Relaxed structures from a DFT study of these cases:
- bis(ethylcyclopentadienyl)ruthenium adsorbed on a full inhibitor layer of aniline (bound by aniline → C6H6N* + ½ H2; 1.9 per nm²) on bare Ru(0001)
- the reaction Ru(EtCp)2 → C14H17Ru* + H* (by C-H scission; Ru(EtCp)2 = bis(ethylcyclopentadienyl)ruthenium) at a full inhibitor layer of aniline (bound by aniline → C6H6N* + ½ H2; 1.9 per nm²) on bare Ru(0001)
- bis(ethylcyclopentadienyl)ruthenium adsorbed on a full inhibitor layer of aniline (bound by aniline → C6H6N* + ½ H2; 1.9 per nm²), less one molecule per cell, on bare Ru(0001)
- the reaction Ru(EtCp)2 → C14H17Ru* + H* (by C-H scission; Ru(EtCp)2 = bis(ethylcyclopentadienyl)ruthenium) at a full inhibitor layer of aniline (bound by aniline → C6H6N* + ½ H2; 1.9 per nm²), less one molecule per cell, on bare Ru(0001)

They can include metastable forms and reference structures, such as a clean host or a free molecule. Learned potentials proposed many of the starting structures, and made any amorphous part.

A slab (C26H30N2Ru101), relaxed in r2SCAN+rVV10 with the first 50 atoms held:
159
Lattice="13.485 0 0 -6.7425 11.6784 0 0 0 25" pbc="T T F"
Ru 0 1.557 6
Ru 2.697 1.557 6
Ru 5.394 1.557 6
Ru 8.091 1.557 6
Ru 10.788 1.557 6
Ru -1.349 3.893 6
Ru 1.348 3.893 6
Ru 4.045 3.893 6
Ru 6.742 3.893 6
Ru 9.439 3.893 6
Ru -2.697 6.229 6
Ru 0 6.229 6
Ru 2.697 6.229 6
Ru 5.394 6.229 6
Ru 8.091 6.229 6
Ru -4.046 8.564 6
Ru -1.349 8.564 6
Ru 1.348 8.564 6
Ru 4.045 8.564 6
Ru 6.742 8.564 6
Ru -5.394 10.9 6
Ru -2.697 10.9 6
Ru 0 10.9 6
Ru 2.697 10.9 6
Ru 5.394 10.9 6
Ru 1.348 0.779 8.126
Ru 4.045 0.779 8.126
Ru 6.742 0.779 8.126
Ru 9.439 0.779 8.126
Ru 12.136 0.779 8.126
Ru 0 3.114 8.126
Ru 2.697 3.114 8.126
Ru 5.394 3.114 8.126
Ru 8.091 3.114 8.126
Ru 10.788 3.114 8.126
Ru -1.349 5.45 8.126
Ru 1.348 5.45 8.126
Ru 4.045 5.45 8.126
Ru 6.742 5.45 8.126
Ru 9.439 5.45 8.126
Ru -2.697 7.786 8.126
Ru 0 7.786 8.126
Ru 2.697 7.786 8.126
Ru 5.394 7.786 8.126
Ru 8.091 7.786 8.126
Ru -4.046 10.121 8.126
Ru -1.349 10.121 8.126
Ru 1.348 10.121 8.126
Ru 4.045 10.121 8.126
Ru 6.742 10.121 8.126
Ru 2.687 1.559 10.248
Ru 10.799 1.566 10.24
Ru 1.35 3.9 10.243
Ru 4.046 3.894 10.246
Ru 0.01 6.218 10.246
Ru 2.712 6.234 10.24
Ru 5.394 6.23 10.228
Ru -1.353 8.557 10.244
Ru 4.047 8.563 10.246
Ru 6.747 8.559 10.25
Ru -2.699 10.903 10.225
Ru 2.697 10.899 10.235
Ru 5.399 10.911 10.239
Ru -0.014 1.565 10.254
Ru 5.388 1.552 10.259
Ru 8.083 1.558 10.251
Ru -1.343 3.884 10.251
Ru 6.74 3.889 10.25
Ru 9.459 3.884 10.27
Ru -2.705 6.224 10.251
Ru 8.078 6.235 10.271
Ru -4.045 8.562 10.26
Ru 1.347 8.562 10.263
Ru -5.395 10.903 10.252
Ru -0.006 10.908 10.254
Ru 1.312 0.805 12.293
Ru 4.021 0.824 12.317
Ru 6.751 0.801 12.344
Ru 9.406 0.753 12.298
Ru 0.034 3.097 12.327
Ru 2.661 3.126 12.28
Ru 5.397 3.115 12.29
Ru 8.082 3.124 12.265
Ru -1.351 5.444 12.292
Ru 4.044 5.445 12.329
Ru 6.767 5.415 12.326
Ru 9.457 5.452 12.289
Ru -2.676 7.747 12.281
Ru 0.02 7.776 12.29
Ru 2.686 7.818 12.314
Ru 5.385 7.834 12.341
Ru -4.053 10.126 12.319
Ru -1.331 10.09 12.323
Ru 1.383 10.118 12.3
Ru 4.06 10.134 12.272
Ru 6.74 10.153 12.275
Ru 12.167 0.769 12.371
Ru 1.343 5.45 12.367
Ru 8.123 7.785 12.356
Ru 10.753 3.136 12.53
H 1.39 8.615 13.404
H 9.461 0.813 14.122
C 10.37 1.558 14.058
C 2.939 0.019 14.406
C 5.433 0.015 14.439
C 4.179 0.742 14.447
C 5.433 4.931 14.446
C 0.813 5.426 14.361
C 6.889 6.954 14.449
H -0.62 7.186 14.416
C 4.412 7.175 14.445
C -2.604 9.559 14.436
N 6.593 0.731 14.486
C 11.681 0.988 14.473
C 6.746 5.513 14.481
C 4.258 5.746 14.47
N 8.095 7.58 14.496
C 5.7 7.786 14.472
C -1.342 10.242 14.476
C -3.847 10.267 14.471
H 4.377 10.583 14.524
H 2.704 3.417 14.584
Ru -1.006 4.102 14.582
H 7.362 0.112 14.747
H 2.025 0.553 14.669
H 5.344 3.881 14.729
H 8.829 6.897 14.698
H 3.553 7.774 14.742
H -2.626 8.501 14.705
C 10.128 2.8 14.769
H -4.722 9.752 14.847
H 4.206 1.742 14.859
H 9.139 3.223 14.902
H 7.568 4.934 14.892
H 3.337 5.356 14.871
C -0.265 6.258 14.864
H 5.824 8.785 14.872
H -0.47 9.729 14.87
C 4.882 11.318 15.186
C 12.251 2.078 15.338
H 5.905 10.945 15.32
C 0.997 4.399 15.384
H 1.608 2.359 15.452
C 2.062 3.351 15.483
C 11.185 2.973 15.742
H -0.428 1.815 16.02
C -0.75 5.759 16.1
H 9.857 0.015 16.399
C 0.041 4.626 16.429
C 4.139 11.33 16.524
H 11.014 3.401 16.723
H -1.554 6.175 16.69
H 3.706 2.738 16.772
C 2.902 3.477 16.756
H 3.347 4.468 16.852
H 4.088 10.323 16.945
H 11.376 0.299 17.25
H -0.069 4.019 17.317
H 2.284 3.305 17.64
